Relaxed structures from a DFT study of Zn on Ir's site at the 1/2⟨110⟩ 60° dislocation in Ir (Fm-3m)

They can include metastable forms and reference structures, such as a clean host or a free molecule. Learned potentials proposed many of the starting structures, and made any amorphous part.

The defect in the dipole's cell (Ir629Zn), relaxed in PBEsol with the first 420 atoms held:
630
Lattice="41.2196 0 -0.6772 1.2199 26.5685 0.7014 0 0 8.1259" pbc="T T T"
Ir 24.336 1.26 -0.314
Ir 35.643 3.057 -0.193
Ir 30.854 3.17 -0.224
Ir 26.027 3.374 -0.24
Ir 32.51 5.323 -0.163
Ir 27.737 5.492 -0.171
Ir 22.82 5.698 -0.175
Ir 40.429 3.069 -0.131
Ir 37.247 5.254 -0.142
Ir 34.148 7.5 -0.118
Ir 38.822 7.468 -0.115
Ir 29.502 7.641 -0.119
Ir 24.94 7.872 -0.109
Ir 20.484 8.04 -0.073
Ir 26.536 10.019 -0.053
Ir 16.011 7.983 0.024
Ir 21.998 10.23 -0.01
Ir 23.564 12.403 0.025
Ir 17.475 10.246 0.074
Ir 19.005 12.484 0.07
Ir 15.953 14.682 0.139
Ir 20.551 14.695 0.09
Ir 22.118 16.889 0.12
Ir 12.946 10.178 0.213
Ir 14.444 12.432 0.158
Ir 11.351 14.57 0.23
Ir 23.715 19.074 0.159
Ir 11.497 7.925 0.259
Ir 9.859 12.287 0.304
Ir 23.893 25.694 0.313
Ir 8.376 9.992 0.387
Ir 5.27 12.09 0.448
Ir 6.76 14.384 0.36
Ir 2.274 7.549 0.544
Ir 6.922 7.704 0.468
Ir 3.773 9.811 0.503
Ir 2.463 0.949 0.604
Ir 3.997 3.19 0.607
Ir 0.762 5.301 0.563
Ir 5.506 5.436 0.586
Ir 7.292 1.122 0.678
Ir 8.803 3.365 0.669
Ir 10.305 5.602 0.677
Ir 12.145 1.304 0.775
Ir 17.028 1.386 0.948
Ir 13.699 3.519 0.879
Ir 21.9 1.357 1.022
Ir 18.641 3.585 1.041
Ir 26.766 1.15 1.052
Ir 33.252 3.097 1.143
Ir 28.447 3.265 1.122
Ir 23.597 3.489 1.104
Ir 15.245 5.711 1.092
Ir 38.034 3.048 1.187
Ir 34.88 5.274 1.2
Ir 39.614 5.263 1.228
Ir 30.131 5.398 1.186
Ir 25.317 5.599 1.183
Ir 20.22 5.746 1.175
Ir 36.484 7.469 1.239
Ir 41.159 7.496 1.235
Ir 31.819 7.558 1.235
Ir 27.206 7.746 1.238
Ir 18.258 8.008 1.315
Ir 22.705 7.995 1.259
Ir 24.265 10.141 1.319
Ir 19.733 10.259 1.379
Ir 25.842 12.299 1.363
Ir 21.284 12.469 1.398
Ir 22.851 14.649 1.43
Ir 5.482 23.209 1.39
Ir 6.988 25.452 1.382
Ir 13.752 7.978 1.495
Ir 15.216 10.219 1.49
Ir 16.726 12.467 1.462
Ir 13.652 14.636 1.533
Ir 18.251 14.704 1.465
Ir 15.171 16.891 1.512
Ir 19.802 16.921 1.481
Ir 12.038 19.034 1.535
Ir 16.707 19.131 1.51
Ir 21.382 19.122 1.511
Ir 8.789 21.141 1.481
Ir 13.537 21.285 1.504
Ir 18.272 21.353 1.531
Ir 10.291 23.387 1.456
Ir 15.081 23.522 1.514
Ir 11.82 25.629 1.454
Ir 12.154 12.372 1.579
Ir 9.054 14.484 1.645
Ir 10.546 16.768 1.584
Ir 7.398 18.868 1.626
Ir 23.007 21.306 1.554
Ir 24.653 23.467 1.613
Ir 19.867 23.557 1.579
Ir 16.652 25.742 1.564
Ir 21.483 25.749 1.647
Ir 9.222 7.81 1.74
Ir 10.664 10.097 1.656
Ir 7.565 12.187 1.735
Ir 5.95 16.577 1.71
Ir 26.309 25.604 1.682
Ir 6.079 9.893 1.807
Ir 4.466 14.286 1.794
Ir 0.049 0.886 1.904
Ir 1.602 3.119 1.934
Ir 3.131 5.362 1.928
Ir 4.603 7.618 1.871
Ir 1.461 9.747 1.895
Ir 2.972 12.011 1.86
Ir 4.875 1.031 1.997
Ir 6.399 3.274 1.99
Ir 7.892 5.521 1.958
Ir 9.719 1.218 2.072
Ir 11.224 3.461 2.081
Ir 14.583 1.353 2.225
Ir 19.468 1.397 2.347
Ir 16.165 3.555 2.34
Ir 12.782 5.647 2.277
Ir 24.336 1.26 2.395
Ir 21.138 3.581 2.435
Ir 35.643 3.057 2.515
Ir 30.854 3.17 2.485
Ir 26.027 3.374 2.469
Ir 32.51 5.323 2.546
Ir 27.737 5.492 2.538
Ir 17.706 5.741 2.507
Ir 22.82 5.698 2.534
Ir 40.429 3.069 2.577
Ir 37.247 5.254 2.567
Ir 34.148 7.5 2.59
Ir 38.822 7.468 2.594
Ir 29.502 7.641 2.589
Ir 24.94 7.872 2.6
Ir 20.484 8.04 2.636
Ir 16.011 7.983 2.732
Ir 26.536 10.019 2.656
Ir 21.998 10.23 2.698
Ir 23.564 12.403 2.733
Ir 4.559 25.355 2.693
Ir 17.475 10.246 2.783
Ir 19.005 12.484 2.778
Ir 15.953 14.682 2.848
Ir 20.551 14.695 2.799
Ir 17.486 16.921 2.847
Ir 22.118 16.889 2.828
Ir 6.395 21.055 2.807
Ir 11.166 21.22 2.848
Ir 7.888 23.301 2.78
Ir 12.688 23.464 2.837
Ir 9.407 25.544 2.772
Ir 12.946 10.178 2.922
Ir 14.444 12.432 2.867
Ir 11.351 14.57 2.938
Ir 12.857 16.839 2.896
Ir 9.711 18.96 2.923
Ir 14.371 19.093 2.871
Ir 19.045 19.142 2.863
Ir 23.715 19.074 2.867
Ir 15.905 21.333 2.87
Ir 20.639 21.343 2.898
Ir 17.475 23.554 2.904
Ir 14.233 25.7 2.857
Ir 11.497 7.925 2.968
Ir 9.859 12.287 3.013
Ir 8.244 16.68 2.993
Ir 22.258 23.529 2.953
Ir 23.893 25.694 3.022
Ir 19.07 25.762 2.969
Ir 8.376 9.992 3.096
Ir 6.76 14.384 3.069
Ir 5.106 18.754 3.079
Ir 6.922 7.704 3.177
Ir 3.773 9.811 3.212
Ir 5.27 12.09 3.156
Ir 2.463 0.949 3.312
Ir 3.997 3.19 3.316
Ir 0.762 5.301 3.272
Ir 5.506 5.436 3.295
Ir 2.274 7.549 3.253
Ir 7.292 1.122 3.386
Ir 8.803 3.365 3.377
Ir 10.305 5.602 3.386
Ir 12.145 1.304 3.484
Ir 13.699 3.519 3.587
Ir 17.028 1.386 3.657
Ir 21.9 1.357 3.731
Ir 18.641 3.585 3.749
Ir 26.766 1.15 3.761
Ir 28.447 3.265 3.831
Ir 23.597 3.489 3.813
Ir 15.245 5.711 3.801
Ir 38.034 3.048 3.895
Ir 33.252 3.097 3.852
Ir 34.88 5.274 3.908
Ir 39.614 5.263 3.937
Ir 30.131 5.398 3.894
Ir 25.317 5.599 3.892
Ir 20.22 5.746 3.883
Ir 36.484 7.469 3.947
Ir 41.159 7.496 3.944
Ir 31.819 7.558 3.943
Ir 27.206 7.746 3.947
Ir 18.258 8.008 4.023
Ir 22.705 7.995 3.968
Ir 24.265 10.141 4.028
Ir 19.733 10.259 4.088
Ir 25.842 12.299 4.071
Ir 21.284 12.469 4.106
Ir 22.851 14.649 4.139
Ir 5.482 23.209 4.098
Ir 6.988 25.452 4.091
Ir 13.752 7.978 4.203
Ir 15.216 10.219 4.199
Ir 16.726 12.467 4.17
Ir 13.652 14.636 4.241
Ir 18.251 14.704 4.174
Ir 15.171 16.891 4.221
Ir 19.802 16.921 4.19
Ir 12.038 19.034 4.244
Ir 16.707 19.132 4.218
Ir 21.382 19.122 4.219
Ir 8.789 21.141 4.19
Ir 13.537 21.285 4.213
Ir 18.272 21.353 4.239
Ir 10.291 23.387 4.164
Ir 15.081 23.522 4.222
Ir 11.82 25.629 4.163
Ir 12.154 12.372 4.288
Ir 10.546 16.768 4.292
Ir 7.398 18.868 4.335
Ir 23.007 21.306 4.263
Ir 24.653 23.467 4.322
Ir 19.867 23.557 4.287
Ir 16.652 25.742 4.273
Ir 9.222 7.81 4.449
Ir 10.664 10.097 4.365
Ir 7.565 12.187 4.444
Ir 9.054 14.484 4.353
Ir 5.95 16.577 4.419
Ir 26.309 25.604 4.39
Ir 21.483 25.749 4.355
Ir 6.079 9.893 4.516
Ir 4.466 14.286 4.503
Ir 0.049 0.886 4.613
Ir 1.602 3.119 4.642
Ir 3.131 5.362 4.637
Ir 4.603 7.618 4.579
Ir 1.461 9.747 4.604
Ir 2.972 12.011 4.569
Ir 4.875 1.031 4.705
Ir 6.399 3.274 4.699
Ir 7.892 5.521 4.667
Ir 9.719 1.218 4.78
Ir 11.224 3.461 4.79
Ir 14.583 1.353 4.933
Ir 16.165 3.555 5.048
Ir 12.782 5.647 4.985
Ir 24.336 1.26 5.103
Ir 19.468 1.397 5.056
Ir 21.138 3.581 5.144
Ir 35.643 3.057 5.224
Ir 30.854 3.17 5.194
Ir 26.027 3.374 5.178
Ir 27.737 5.492 5.246
Ir 17.706 5.741 5.216
Ir 22.82 5.698 5.243
Ir 40.429 3.069 5.286
Ir 32.51 5.323 5.254
Ir 37.247 5.254 5.275
Ir 34.148 7.5 5.299
Ir 38.822 7.468 5.302
Ir 29.502 7.641 5.298
Ir 24.94 7.872 5.308
Ir 20.484 8.04 5.344
Ir 16.011 7.983 5.441
Ir 26.536 10.019 5.365
Ir 21.998 10.23 5.407
Ir 23.564 12.403 5.442
Ir 4.559 25.355 5.402
Ir 17.475 10.246 5.492
Ir 19.005 12.484 5.487
Ir 20.551 14.695 5.508
Ir 22.118 16.889 5.537
Ir 6.395 21.055 5.516
Ir 7.888 23.301 5.489
Ir 12.688 23.464 5.546
Ir 9.407 25.544 5.481
Ir 12.946 10.178 5.63
Ir 14.444 12.432 5.576
Ir 11.351 14.57 5.647
Ir 15.953 14.682 5.556
Ir 12.857 16.839 5.605
Ir 17.486 16.921 5.556
Ir 9.711 18.96 5.631
Ir 14.371 19.093 5.58
Ir 19.045 19.142 5.572
Ir 23.715 19.074 5.576
Ir 11.166 21.22 5.557
Ir 15.905 21.333 5.579
Ir 20.639 21.343 5.607
Ir 17.475 23.554 5.613
Ir 14.233 25.7 5.565
Ir 11.497 7.925 5.676
Ir 9.859 12.287 5.722
Ir 8.244 16.68 5.702
Ir 22.258 23.529 5.662
Ir 23.893 25.694 5.73
Ir 19.07 25.762 5.678
Ir 8.376 9.992 5.804
Ir 6.76 14.384 5.778
Ir 5.106 18.754 5.788
Ir 6.922 7.704 5.885
Ir 3.773 9.811 5.921
Ir 5.27 12.09 5.865
Ir 2.463 0.949 6.021
Ir 3.997 3.19 6.024
Ir 0.762 5.301 5.981
Ir 5.506 5.436 6.003
Ir 2.274 7.549 5.961
Ir 7.292 1.122 6.095
Ir 8.803 3.365 6.086
Ir 10.305 5.602 6.094
Ir 12.145 1.304 6.192
Ir 13.699 3.519 6.296
Ir 17.028 1.386 6.366
Ir 21.9 1.357 6.439
Ir 26.766 1.15 6.47
Ir 28.447 3.265 6.539
Ir 23.597 3.489 6.521
Ir 18.641 3.585 6.458
Ir 15.245 5.711 6.509
Ir 38.034 3.048 6.604
Ir 33.252 3.097 6.561
Ir 34.88 5.274 6.617
Ir 39.614 5.263 6.645
Ir 30.131 5.398 6.603
Ir 25.317 5.599 6.6
Ir 20.22 5.746 6.592
Ir 36.484 7.469 6.656
Ir 41.159 7.496 6.652
Ir 31.819 7.558 6.652
Ir 27.206 7.746 6.655
Ir 18.258 8.008 6.732
Ir 22.705 7.995 6.677
Ir 24.265 10.141 6.737
Ir 19.733 10.259 6.796
Ir 25.842 12.299 6.78
Ir 21.284 12.469 6.815
Ir 22.851 14.649 6.848
Ir 5.482 23.209 6.807
Ir 6.988 25.452 6.799
Ir 13.752 7.978 6.912
Ir 15.216 10.219 6.908
Ir 16.726 12.467 6.879
Ir 18.251 14.704 6.882
Ir 15.171 16.891 6.929
Ir 19.802 16.921 6.899
Ir 16.707 19.132 6.927
Ir 21.382 19.122 6.928
Ir 8.789 21.141 6.899
Ir 13.537 21.285 6.922
Ir 18.272 21.353 6.948
Ir 10.291 23.387 6.873
Ir 15.081 23.522 6.931
Ir 11.82 25.629 6.871
Ir 12.154 12.372 6.997
Ir 13.652 14.636 6.95
Ir 10.546 16.768 7.001
Ir 7.398 18.868 7.043
Ir 12.038 19.034 6.952
Ir 23.007 21.306 6.971
Ir 24.653 23.467 7.03
Ir 19.867 23.557 6.996
Ir 16.652 25.742 6.982
Ir 10.664 10.097 7.074
Ir 9.054 14.484 7.062
Ir 5.95 16.577 7.128
Ir 26.309 25.604 7.099
Ir 21.483 25.749 7.064
Ir 9.222 7.81 7.158
Ir 6.079 9.893 7.224
Ir 7.565 12.187 7.153
Ir 4.466 14.286 7.211
Ir 0.049 0.886 7.322
Ir 3.131 5.362 7.346
Ir 4.603 7.618 7.288
Ir 1.461 9.747 7.313
Ir 2.972 12.011 7.277
Ir 4.875 1.031 7.414
Ir 1.602 3.119 7.351
Ir 6.399 3.274 7.407
Ir 7.892 5.521 7.376
Ir 9.719 1.218 7.489
Ir 11.224 3.461 7.498
Ir 14.583 1.353 7.642
Ir 12.782 5.647 7.694
Ir 19.468 1.397 7.765
Ir 16.165 3.555 7.757
Ir 21.138 3.581 7.852
Ir 17.706 5.741 7.925
Ir 4.559 25.355 8.11
Ir 6.395 21.055 8.225
Ir 7.888 23.301 8.198
Ir 9.407 25.544 8.19
Ir 12.857 16.839 8.313
Ir 17.486 16.921 8.265
Ir 9.711 18.96 8.34
Ir 14.371 19.093 8.289
Ir 19.045 19.142 8.28
Ir 11.166 21.22 8.266
Ir 15.905 21.333 8.287
Ir 20.639 21.343 8.316
Ir 12.688 23.464 8.254
Ir 17.475 23.554 8.321
Ir 14.233 25.7 8.274
Ir 8.244 16.68 8.411
Ir 22.258 23.529 8.371
Ir 19.07 25.762 8.387
Ir 5.106 18.754 8.497
Ir 34.02 0.873 -0.261
Ir 29.191 1.04 -0.292
Ir 38.847 0.854 -0.191
Ir 35.734 9.693 -0.085
Ir 40.366 9.703 -0.112
Ir 31.112 9.808 -0.073
Ir 37.292 11.899 -0.064
Ir 38.821 14.136 -0.053
Ir 40.334 16.381 -0.076
Ir 41.798 18.629 -0.053
Ir 32.692 11.978 -0.035
Ir 28.119 12.184 -0.007
Ir 34.265 14.154 0.001
Ir 29.709 14.353 0.035
Ir 35.819 16.347 0.021
Ir 25.146 14.571 0.064
Ir 31.297 16.515 0.084
Ir 26.73 16.741 0.108
Ir 37.263 18.604 0.111
Ir 32.914 18.651 0.144
Ir 28.345 18.903 0.159
Ir 35.205 20.855 0.219
Ir 30.182 21.047 0.212
Ir 25.384 21.24 0.206
Ir 40.238 20.883 0.268
Ir 36.827 23.017 0.342
Ir 31.904 23.155 0.289
Ir 27.057 23.378 0.269
Ir 28.733 25.496 0.338
Ir 3.661 16.478 0.445
Ir 38.461 25.213 0.427
Ir 33.597 25.279 0.369
Ir 2.17 14.212 0.515
Ir 41.78 23.073 0.465
Ir 0.67 11.953 0.552
Ir 36.432 0.847 1.12
Ir 31.61 0.94 1.075
Ir 33.42 9.736 1.275
Ir 38.051 9.68 1.259
Ir 28.818 9.906 1.289
Ir 34.99 11.926 1.308
Ir 39.59 11.915 1.264
Ir 30.403 12.081 1.334
Ir 36.544 14.123 1.331
Ir 41.102 14.162 1.253
Ir 38.063 16.37 1.334
Ir 3.972 20.984 1.345
Ir 2.132 25.278 1.272
Ir 31.983 14.227 1.373
Ir 27.432 14.469 1.405
Ir 33.558 16.374 1.408
Ir 39.526 18.629 1.401
Ir 29.021 16.634 1.45
Ir 24.428 16.829 1.468
Zn 35.074 18.611 1.493
Ir 30.644 18.786 1.504
Ir 26.04 19 1.513
Ir 32.658 20.925 1.57
Ir 37.761 20.863 1.585
Ir 27.773 21.151 1.565
Ir 29.473 23.273 1.631
Ir 34.354 23.036 1.661
Ir 39.32 23.041 1.74
Ir 36.026 25.22 1.746
Ir 31.162 25.384 1.704
Ir 40.91 25.242 1.846
Ir 1.381 16.411 1.885
Ir 2.834 18.653 1.853
Ir 34.02 0.874 2.448
Ir 29.191 1.04 2.416
Ir 1.477 20.937 2.424
Ir 38.85 0.856 2.518
Ir 35.734 9.693 2.623
Ir 40.366 9.703 2.598
Ir 31.112 9.808 2.635
Ir 37.293 11.897 2.641
Ir 40.332 16.381 2.63
Ir 41.799 18.626 2.649
Ir 32.691 11.976 2.677
Ir 28.118 12.182 2.701
Ir 38.82 14.136 2.652
Ir 34.265 14.156 2.709
Ir 29.709 14.353 2.745
Ir 35.811 16.352 2.729
Ir 3.047 23.115 2.666
Ir 25.146 14.571 2.772
Ir 31.295 16.513 2.787
Ir 26.73 16.741 2.816
Ir 37.268 18.6 2.791
Ir 32.89 18.645 2.853
Ir 28.346 18.902 2.863
Ir 30.183 21.046 2.92
Ir 25.384 21.24 2.915
Ir 35.26 20.885 2.954
Ir 40.24 20.884 2.981
Ir 36.851 23.028 3.048
Ir 31.904 23.154 2.993
Ir 27.058 23.378 2.978
Ir 28.733 25.496 3.048
Ir 38.469 25.218 3.135
Ir 33.597 25.279 3.075
Ir 2.171 14.212 3.224
Ir 3.662 16.478 3.154
Ir 41.781 23.074 3.175
Ir 0.67 11.954 3.261
Ir 36.432 0.847 3.829
Ir 31.609 0.941 3.785
Ir 33.42 9.736 3.984
Ir 38.051 9.684 3.969
Ir 28.818 9.905 3.998
Ir 34.991 11.917 4.015
Ir 39.59 11.916 3.972
Ir 30.4 12.072 4.044
Ir 36.545 14.122 4.036
Ir 41.101 14.163 3.961
Ir 38.074 16.362 4.042
Ir 2.132 25.278 3.981
Ir 31.986 14.237 4.081
Ir 27.432 14.467 4.113
Ir 33.56 16.404 4.115
Ir 39.536 18.615 4.089
Ir 3.969 20.984 4.054
Ir 29.016 16.63 4.158
Ir 24.429 16.828 4.177
Ir 35.078 18.57 4.232
Ir 30.627 18.781 4.205
Ir 26.044 19.001 4.223
Ir 32.643 20.939 4.278
Ir 37.765 20.862 4.295
Ir 27.771 21.151 4.274
Ir 29.474 23.272 4.34
Ir 34.344 23.049 4.368
Ir 39.316 23.042 4.448
Ir 31.161 25.385 4.413
Ir 36.029 25.22 4.454
Ir 1.381 16.412 4.593
Ir 2.833 18.653 4.562
Ir 40.908 25.241 4.555
Ir 29.191 1.039 5.125
Ir 1.474 20.934 5.133
Ir 34.018 0.874 5.157
Ir 38.849 0.855 5.227
Ir 35.736 9.691 5.331
Ir 40.366 9.704 5.306
Ir 31.113 9.808 5.344
Ir 40.336 16.378 5.339
Ir 37.287 11.916 5.351
Ir 32.692 11.981 5.384
Ir 28.118 12.182 5.41
Ir 38.824 14.137 5.361
Ir 34.265 14.151 5.418
Ir 35.826 16.337 5.439
Ir 41.775 18.631 5.37
Ir 3.043 23.114 5.374
Ir 29.71 14.351 5.454
Ir 25.147 14.571 5.481
Ir 31.289 16.509 5.499
Ir 26.73 16.744 5.525
Ir 37.311 18.578 5.502
Ir 32.856 18.653 5.558
Ir 28.369 18.904 5.576
Ir 30.185 21.046 5.628
Ir 25.384 21.24 5.624
Ir 35.215 20.871 5.651
Ir 40.229 20.884 5.687
Ir 31.897 23.157 5.704
Ir 27.058 23.379 5.687
Ir 36.834 23.021 5.758
Ir 38.464 25.215 5.845
Ir 33.601 25.269 5.784
Ir 28.733 25.496 5.756
Ir 2.17 14.212 5.933
Ir 3.661 16.478 5.862
Ir 41.78 23.071 5.884
Ir 0.67 11.954 5.97
Ir 36.432 0.847 6.538
Ir 31.609 0.942 6.493
Ir 33.42 9.735 6.693
Ir 38.05 9.684 6.675
Ir 28.818 9.905 6.706
Ir 34.991 11.918 6.725
Ir 39.589 11.916 6.681
Ir 36.546 14.117 6.747
Ir 41.101 14.162 6.672
Ir 2.131 25.277 6.69
Ir 30.399 12.071 6.75
Ir 31.985 14.236 6.792
Ir 27.431 14.468 6.823
Ir 33.558 16.4 6.834
Ir 38.079 16.359 6.752
Ir 35.09 18.538 6.833
Ir 39.532 18.626 6.829
Ir 3.971 20.985 6.761
Ir 29.016 16.631 6.87
Ir 24.429 16.828 6.885
Ir 30.633 18.786 6.939
Ir 26.043 19.001 6.93
Ir 32.644 20.939 6.983
Ir 37.757 20.861 7.002
Ir 27.774 21.151 6.982
Ir 29.475 23.272 7.048
Ir 34.349 23.05 7.084
Ir 31.163 25.385 7.121
Ir 39.314 23.04 7.156
Ir 36.028 25.219 7.163
Ir 1.381 16.413 7.301
Ir 2.833 18.654 7.266
Ir 40.907 25.24 7.263
Ir 1.482 20.937 7.843
Ir 3.048 23.115 8.084
